Relaxed structures from a DFT study of AlH(CH3)2I adsorbed on Al-terminated Al3Ta(110)

They can include metastable forms and reference structures, such as a clean host or a free molecule. Learned potentials proposed many of the starting structures, and made any amorphous part.

A slab (Al67C2H7ITa18), relaxed in rev-vdW-DF2 with the first 48 atoms held:
95
Lattice="10.8783 0 0 -2.7196 12.8247 0 0 0 27.5" pbc="T T F"
Al 1.36 2.138 6
Al 4.079 2.138 6
Al 6.799 2.138 6
Al 9.518 2.138 6
Al -1.36 6.412 6
Al 1.36 6.412 6
Al 4.079 6.412 6
Al 6.799 6.412 6
Al -1.36 10.687 6
Al 1.36 10.687 6
Al 4.079 10.687 6
Al 6.799 10.687 6
Al 0 0 7.36
Ta 2.72 0 7.36
Al 5.439 0 7.36
Ta 8.159 0 7.36
Ta 0 4.275 7.36
Al 2.72 4.275 7.36
Ta 5.439 4.275 7.36
Al 8.159 4.275 7.36
Al 0 8.55 7.36
Ta 2.72 8.55 7.36
Al 5.439 8.55 7.36
Ta 8.159 8.55 7.36
Al 1.36 2.138 8.72
Al 4.079 2.138 8.72
Al 6.799 2.138 8.72
Al 9.518 2.138 8.72
Al -1.36 6.412 8.72
Al 1.36 6.412 8.72
Al 4.079 6.412 8.72
Al 6.799 6.412 8.72
Al -1.36 10.687 8.72
Al 1.36 10.687 8.72
Al 4.079 10.687 8.72
Al 6.799 10.687 8.72
Ta 0 0 10.079
Al 2.72 0 10.079
Ta 5.439 0 10.079
Al 8.159 0 10.079
Al 0 4.275 10.079
Ta 2.72 4.275 10.079
Al 5.439 4.275 10.079
Ta 8.159 4.275 10.079
Ta 0 8.55 10.079
Al 2.72 8.55 10.079
Ta 5.439 8.55 10.079
Al 8.159 8.55 10.079
Al 1.362 2.135 11.388
Al 4.082 2.148 11.435
Al 6.796 2.14 11.416
Al 9.518 2.131 11.393
Al -1.36 6.416 11.415
Al 1.361 6.416 11.416
Al 4.077 6.408 11.406
Al 6.801 6.405 11.414
Al -1.362 10.681 11.409
Al 1.357 10.688 11.412
Al 4.074 10.691 11.415
Al 6.801 10.687 11.409
Ta 2.71 0.006 12.772
Ta 8.167 0.009 12.767
Ta 0.008 4.272 12.777
Ta 2.707 8.561 12.78
Ta 8.159 8.56 12.781
Al 8.19 4.229 12.94
Ta 5.453 4.266 12.94
Al 5.442 0.004 13.02
Al 2.716 4.269 13.03
Al -0.007 8.552 13.015
Al 5.426 8.605 12.999
Al 8.156 12.798 12.978
Al 1.32 2.112 13.992
Al 9.544 2.11 14.022
Al 4.04 6.507 14.034
Al 6.801 6.517 14.032
Al -1.359 10.697 14.048
Al 6.861 2.063 14.113
Al 1.334 6.425 14.052
Al 9.514 6.404 14.057
Al 1.355 10.698 14.053
Al 4.077 10.705 14.06
Al 6.793 10.702 14.056
Al 4.021 2.025 14.169
H 6.243 4.665 14.574
Al 4.979 3.858 15.74
H 3.739 1.088 16.257
C 3.794 2.183 16.392
H 2.776 2.543 16.608
I 7.299 2.76 16.837
H 3.424 5.575 16.934
H 5.119 6.107 17.041
C 4.461 5.223 17.066
H 4.393 2.287 17.316
H 4.533 4.791 18.078

A slab (Al67C2H7ITa18), relaxed in rev-vdW-DF2 with the first 48 atoms held:
95
Lattice="10.8783 0 0 -2.7196 12.8247 0 0 0 27.5" pbc="T T F"
Al 1.36 2.138 6
Al 4.079 2.138 6
Al 6.799 2.138 6
Al 9.518 2.138 6
Al -1.36 6.412 6
Al 1.36 6.412 6
Al 4.079 6.412 6
Al 6.799 6.412 6
Al -1.36 10.687 6
Al 1.36 10.687 6
Al 4.079 10.687 6
Al 6.799 10.687 6
Al 0 0 7.36
Ta 2.72 0 7.36
Al 5.439 0 7.36
Ta 8.159 0 7.36
Ta 0 4.275 7.36
Al 2.72 4.275 7.36
Ta 5.439 4.275 7.36
Al 8.159 4.275 7.36
Al 0 8.55 7.36
Ta 2.72 8.55 7.36
Al 5.439 8.55 7.36
Ta 8.159 8.55 7.36
Al 1.36 2.138 8.72
Al 4.079 2.138 8.72
Al 6.799 2.138 8.72
Al 9.518 2.138 8.72
Al -1.36 6.412 8.72
Al 1.36 6.412 8.72
Al 4.079 6.412 8.72
Al 6.799 6.412 8.72
Al -1.36 10.687 8.72
Al 1.36 10.687 8.72
Al 4.079 10.687 8.72
Al 6.799 10.687 8.72
Ta 0 0 10.079
Al 2.72 0 10.079
Ta 5.439 0 10.079
Al 8.159 0 10.079
Al 0 4.275 10.079
Ta 2.72 4.275 10.079
Al 5.439 4.275 10.079
Ta 8.159 4.275 10.079
Ta 0 8.55 10.079
Al 2.72 8.55 10.079
Ta 5.439 8.55 10.079
Al 8.159 8.55 10.079
Al 1.36 2.142 11.412
Al 4.082 2.133 11.413
Al 6.796 2.133 11.414
Al 9.519 2.141 11.414
Al -1.359 6.41 11.413
Al 1.359 6.416 11.416
Al 4.08 6.413 11.414
Al 6.798 6.41 11.414
Al -1.359 10.691 11.399
Al 1.361 10.684 11.433
Al 4.079 10.683 11.43
Al 6.798 10.69 11.393
Ta -0.001 4.279 12.791
Ta 5.44 4.269 12.795
Ta 2.723 8.559 12.767
Ta 8.158 8.551 12.784
Ta -0.006 12.819 12.777
Ta 5.445 12.813 12.78
Al 0 0.016 12.983
Al 2.72 4.278 13.008
Al 8.159 4.273 13.003
Al 0.007 8.572 13.011
Al 5.436 8.561 12.998
Al 2.718 12.768 13.055
Al 4.078 2.123 14.048
Al 6.801 2.125 14.046
Al -1.37 10.707 14.02
Al 6.814 10.702 14.015
Al 1.364 2.128 14.051
Al 9.517 2.129 14.053
Al -1.355 6.416 14.051
Al 1.368 6.43 14.052
Al 4.073 6.428 14.053
Al 6.796 6.414 14.054
Al 4.099 10.649 14.163
Al 1.352 10.664 14.182
H 1.259 10.551 15.907
H 5.244 0.667 16.453
I 4.389 10.327 16.972
H 3.603 0.733 17.145
C 4.615 0.319 17.291
Al 1.858 11.182 17.377
H 5.026 0.757 18.215
H 1.125 9.027 18.596
C 1.034 10.106 18.793
H -0.04 10.34 18.884
H 1.497 10.306 19.772

A slab (Al67C2H7ITa18), relaxed in rev-vdW-DF2 with the first 48 atoms held:
95
Lattice="10.8783 0 0 -2.7196 12.8247 0 0 0 27.5" pbc="T T F"
Al 1.36 2.138 6
Al 4.079 2.138 6
Al 6.799 2.138 6
Al 9.518 2.138 6
Al -1.36 6.412 6
Al 1.36 6.412 6
Al 4.079 6.412 6
Al 6.799 6.412 6
Al -1.36 10.687 6
Al 1.36 10.687 6
Al 4.079 10.687 6
Al 6.799 10.687 6
Al 0 0 7.36
Ta 2.72 0 7.36
Al 5.439 0 7.36
Ta 8.159 0 7.36
Ta 0 4.275 7.36
Al 2.72 4.275 7.36
Ta 5.439 4.275 7.36
Al 8.159 4.275 7.36
Al 0 8.55 7.36
Ta 2.72 8.55 7.36
Al 5.439 8.55 7.36
Ta 8.159 8.55 7.36
Al 1.36 2.138 8.72
Al 4.079 2.138 8.72
Al 6.799 2.138 8.72
Al 9.518 2.138 8.72
Al -1.36 6.412 8.72
Al 1.36 6.412 8.72
Al 4.079 6.412 8.72
Al 6.799 6.412 8.72
Al -1.36 10.687 8.72
Al 1.36 10.687 8.72
Al 4.079 10.687 8.72
Al 6.799 10.687 8.72
Ta 0 0 10.079
Al 2.72 0 10.079
Ta 5.439 0 10.079
Al 8.159 0 10.079
Al 0 4.275 10.079
Ta 2.72 4.275 10.079
Al 5.439 4.275 10.079
Ta 8.159 4.275 10.079
Ta 0 8.55 10.079
Al 2.72 8.55 10.079
Ta 5.439 8.55 10.079
Al 8.159 8.55 10.079
Al 1.356 2.141 11.405
Al 4.079 2.141 11.414
Al 6.8 2.128 11.39
Al 9.52 2.135 11.428
Al -1.357 6.413 11.413
Al 1.363 6.411 11.408
Al 4.081 6.412 11.409
Al 6.8 6.42 11.416
Al -1.366 10.685 11.4
Al 1.355 10.684 11.407
Al 4.085 10.692 11.394
Al 6.799 10.693 11.435
Ta 2.707 0 12.779
Ta 0.019 4.281 12.774
Ta 5.44 4.29 12.776
Ta 2.718 8.54 12.777
Ta 8.165 8.563 12.782
Ta 5.422 12.822 12.903
Al 10.872 0.013 13.039
Al 2.732 4.286 12.998
Al 8.175 4.288 13.021
Al 0.004 8.533 12.991
Al 5.445 8.538 13.013
Al 2.684 12.805 12.972
Al 1.398 2.164 14.028
Al 6.746 2.216 13.983
Al 1.358 6.404 14.047
Al 4.021 10.618 13.997
Al -1.325 10.669 14.012
Al 1.342 10.674 14.045
Al 4.071 2.137 14.055
Al 9.594 2.235 14.139
Al -1.359 6.417 14.055
Al 4.08 6.417 14.052
Al 6.809 6.419 14.059
Al 6.842 10.61 14.159
H 7.809 0.653 14.601
Al 5.558 12.206 15.834
H 7.052 9.72 16.321
C 6.962 10.805 16.506
H 3.106 12.664 16.576
H 7.97 11.211 16.669
I 9.482 1.647 16.881
C 3.929 12.031 16.947
H 3.55 10.998 17.019
H 6.43 10.847 17.478
H 4.167 12.361 17.973

A slab (Al67C2H7ITa18), relaxed in rev-vdW-DF2 with the first 48 atoms held:
95
Lattice="10.8783 0 0 -2.7196 12.8247 0 0 0 27.5" pbc="T T F"
Al 1.36 2.138 6
Al 4.079 2.138 6
Al 6.799 2.138 6
Al 9.518 2.138 6
Al -1.36 6.412 6
Al 1.36 6.412 6
Al 4.079 6.412 6
Al 6.799 6.412 6
Al -1.36 10.687 6
Al 1.36 10.687 6
Al 4.079 10.687 6
Al 6.799 10.687 6
Al 0 0 7.36
Ta 2.72 0 7.36
Al 5.439 0 7.36
Ta 8.159 0 7.36
Ta 0 4.275 7.36
Al 2.72 4.275 7.36
Ta 5.439 4.275 7.36
Al 8.159 4.275 7.36
Al 0 8.55 7.36
Ta 2.72 8.55 7.36
Al 5.439 8.55 7.36
Ta 8.159 8.55 7.36
Al 1.36 2.138 8.72
Al 4.079 2.138 8.72
Al 6.799 2.138 8.72
Al 9.518 2.138 8.72
Al -1.36 6.412 8.72
Al 1.36 6.412 8.72
Al 4.079 6.412 8.72
Al 6.799 6.412 8.72
Al -1.36 10.687 8.72
Al 1.36 10.687 8.72
Al 4.079 10.687 8.72
Al 6.799 10.687 8.72
Ta 0 0 10.079
Al 2.72 0 10.079
Ta 5.439 0 10.079
Al 8.159 0 10.079
Al 0 4.275 10.079
Ta 2.72 4.275 10.079
Al 5.439 4.275 10.079
Ta 8.159 4.275 10.079
Ta 0 8.55 10.079
Al 2.72 8.55 10.079
Ta 5.439 8.55 10.079
Al 8.159 8.55 10.079
Al 1.361 2.135 11.431
Al 4.078 2.134 11.43
Al 6.797 2.14 11.394
Al 9.519 2.14 11.398
Al -1.36 6.417 11.411
Al 1.362 6.407 11.416
Al 4.077 6.408 11.415
Al 6.8 6.416 11.413
Al -1.361 10.691 11.413
Al 1.361 10.689 11.414
Al 4.078 10.685 11.415
Al 6.8 10.685 11.413
Ta 2.723 0.012 12.77
Ta 8.157 0 12.784
Ta -0.008 4.268 12.777
Ta 5.445 4.264 12.777
Ta 2.721 8.545 12.796
Ta 8.158 8.553 12.79
Al 0.006 0.021 13.014
Al 5.435 0.015 13.003
Al 2.718 4.219 13.047
Al 8.158 4.29 12.982
Al 5.439 8.547 13.004
Al 0.001 8.55 13.009
Al 6.811 2.151 14.016
Al 9.503 2.157 14.017
Al -1.353 10.703 14.048
Al -1.356 6.403 14.05
Al 1.358 6.397 14.052
Al 4.08 6.397 14.052
Al 6.796 6.404 14.051
Al 1.352 10.703 14.05
Al 4.076 10.689 14.053
Al 6.803 10.69 14.051
Al 1.346 2.115 14.176
Al 4.095 2.11 14.166
H 1.227 2.136 15.897
H -0.634 11.886 16.72
I 4.336 2.06 16.983
H -2.328 12.154 17.203
Al 1.718 1.521 17.408
C -1.281 12.403 17.447
H -1.065 11.983 18.442
H 1.292 3.833 18.477
C 1.043 2.794 18.738
H -0.054 2.723 18.82
H 1.46 2.592 19.737

A slab (Al67C2H7ITa18), relaxed in rev-vdW-DF2 with the first 48 atoms held:
95
Lattice="10.8783 0 0 -2.7196 12.8247 0 0 0 27.5" pbc="T T F"
Al 1.36 2.138 6
Al 4.079 2.138 6
Al 6.799 2.138 6
Al 9.518 2.138 6
Al -1.36 6.412 6
Al 1.36 6.412 6
Al 4.079 6.412 6
Al 6.799 6.412 6
Al -1.36 10.687 6
Al 1.36 10.687 6
Al 4.079 10.687 6
Al 6.799 10.687 6
Al 0 0 7.36
Ta 2.72 0 7.36
Al 5.439 0 7.36
Ta 8.159 0 7.36
Ta 0 4.275 7.36
Al 2.72 4.275 7.36
Ta 5.439 4.275 7.36
Al 8.159 4.275 7.36
Al 0 8.55 7.36
Ta 2.72 8.55 7.36
Al 5.439 8.55 7.36
Ta 8.159 8.55 7.36
Al 1.36 2.138 8.72
Al 4.079 2.138 8.72
Al 6.799 2.138 8.72
Al 9.518 2.138 8.72
Al -1.36 6.412 8.72
Al 1.36 6.412 8.72
Al 4.079 6.412 8.72
Al 6.799 6.412 8.72
Al -1.36 10.687 8.72
Al 1.36 10.687 8.72
Al 4.079 10.687 8.72
Al 6.799 10.687 8.72
Ta 0 0 10.079
Al 2.72 0 10.079
Ta 5.439 0 10.079
Al 8.159 0 10.079
Al 0 4.275 10.079
Ta 2.72 4.275 10.079
Al 5.439 4.275 10.079
Ta 8.159 4.275 10.079
Ta 0 8.55 10.079
Al 2.72 8.55 10.079
Ta 5.439 8.55 10.079
Al 8.159 8.55 10.079
Al 1.361 2.139 11.414
Al 4.078 2.135 11.414
Al 6.8 2.135 11.413
Al 9.517 2.141 11.416
Al -1.359 6.409 11.433
Al 1.359 6.408 11.43
Al 4.078 6.415 11.393
Al 6.799 6.416 11.399
Al -1.357 10.683 11.413
Al 1.357 10.683 11.414
Al 4.08 10.691 11.414
Al 6.799 10.691 11.412
Ta 8.158 0.004 12.791
Ta 0.003 4.284 12.767
Ta 5.438 4.276 12.784
Ta 2.725 8.538 12.78
Ta 8.152 8.544 12.777
Ta 0.001 12.819 12.795
Al 0 0.003 13.008
Al 2.716 4.287 12.998
Al 8.166 4.297 13.011
Al 5.439 8.565 12.983
Al 2.72 12.823 13.003
Al -0.002 8.493 13.055
Al 4.094 6.427 14.015
Al 6.788 6.432 14.02
Al -1.362 10.673 14.048
Al 1.362 10.675 14.047
Al 4.076 2.139 14.054
Al 6.803 2.141 14.051
Al 1.353 2.153 14.053
Al 9.526 2.155 14.052
Al 4.077 10.679 14.053
Al 6.803 10.678 14.051
Al 1.379 6.375 14.163
Al 9.51 6.389 14.181
H 9.414 6.271 15.905
H -0.221 9.216 16.461
I 1.665 6.057 16.972
H -1.859 9.269 17.16
C -0.844 8.861 17.299
Al -0.87 6.899 17.378
H -0.432 9.297 18.224
H 9.291 4.732 18.582
C 9.188 5.809 18.785
H 8.111 6.031 18.871
H -1.235 6.009 19.767
